Relaxed structures from a DFT study of the gas-phase silylation ScCl3 + Si2H6 → Sc(SiH3)Cl2 + SiH3Cl

They can include metastable forms and fragments. Learned potentials proposed many of the starting structures.

A free molecule (2 Cl, 3 H, 1 Sc and 1 Si atoms, singlet), relaxed in ωB97X-D3(BJ):
7
pbc="F F F"
Sc -0.01 1.455 -0.335
Cl -0.243 1.911 -2.549
Cl 0.332 2.911 1.376
Si -0.026 -1.152 0.29
H -1.137 -1.891 -0.385
H 1.242 -1.814 -0.151
H -0.157 -1.42 1.754
